Relaxed structures from a DFT study of gaseous HfCl3(NEtMe); name: trichloro(ethylmethylamido)hafnium

They can include metastable forms and fragments. An ion may have rearranged or come apart. Learned potentials proposed many of the starting structures.

The neutral form of HfCl3(NEtMe) (3 C, 3 Cl, 8 H, 1 Hf and 1 N atoms, singlet), relaxed in ωB97X-D3(BJ):
16
pbc="F F F"
Hf 1.447 0.307 -1.537
Cl 3.586 0.197 -0.569
Cl 0.815 2.546 -1.883
Cl 1.32 -0.958 -3.498
C -1.114 1.066 1.235
C 0.187 0.322 0.95
N 0.161 -0.489 -0.271
C -0.715 -1.644 -0.255
H -1.378 1.714 0.385
H -1.009 1.694 2.133
H -1.944 0.366 1.411
H 1.006 1.069 0.857
H 0.482 -0.312 1.807
H -0.478 -2.306 0.598
H -1.777 -1.354 -0.179
H -0.588 -2.22 -1.183

The cation of HfCl3(NEtMe) (3 C, 3 Cl, 8 H, 1 Hf and 1 N atoms, charge +1, doublet), relaxed in ωB97X-D3(BJ):
16
pbc="F F F"
Hf 0.305 -1.954 0.27
Cl -0.539 -2.252 2.379
Cl -0.96 -2.811 -1.438
Cl 2.461 -2.708 0.151
C -1.855 0.435 0.342
C -0.61 1.053 -0.274
N 0.558 0.206 -0.157
C 1.835 0.843 -0.367
H -2.096 -0.547 -0.104
H -1.762 0.334 1.433
H -2.727 1.074 0.141
H -0.743 1.224 -1.364
H -0.375 2.044 0.154
H 2.589 0.119 -0.703
H 2.17 1.252 0.608
H 1.748 1.686 -1.07

The anion of HfCl3(NEtMe) (3 C, 3 Cl, 8 H, 1 Hf and 1 N atoms, charge -1, doublet), relaxed in ωB97X-D3(BJ):
16
pbc="F F F"
Hf 1.432 0.282 -1.587
Cl 3.452 -0.498 -0.445
Cl 0.216 2.349 -2.107
Cl 2.134 -0.245 -3.862
C -1.091 1.11 1.26
C 0.186 0.346 0.902
N 0.083 -0.497 -0.273
C -0.753 -1.655 -0.132
H -1.416 1.716 0.4
H -0.926 1.779 2.121
H -1.907 0.417 1.525
H 0.989 1.102 0.72
H 0.55 -0.235 1.777
H -0.443 -2.288 0.729
H -1.825 -1.409 0.014
H -0.682 -2.273 -1.041
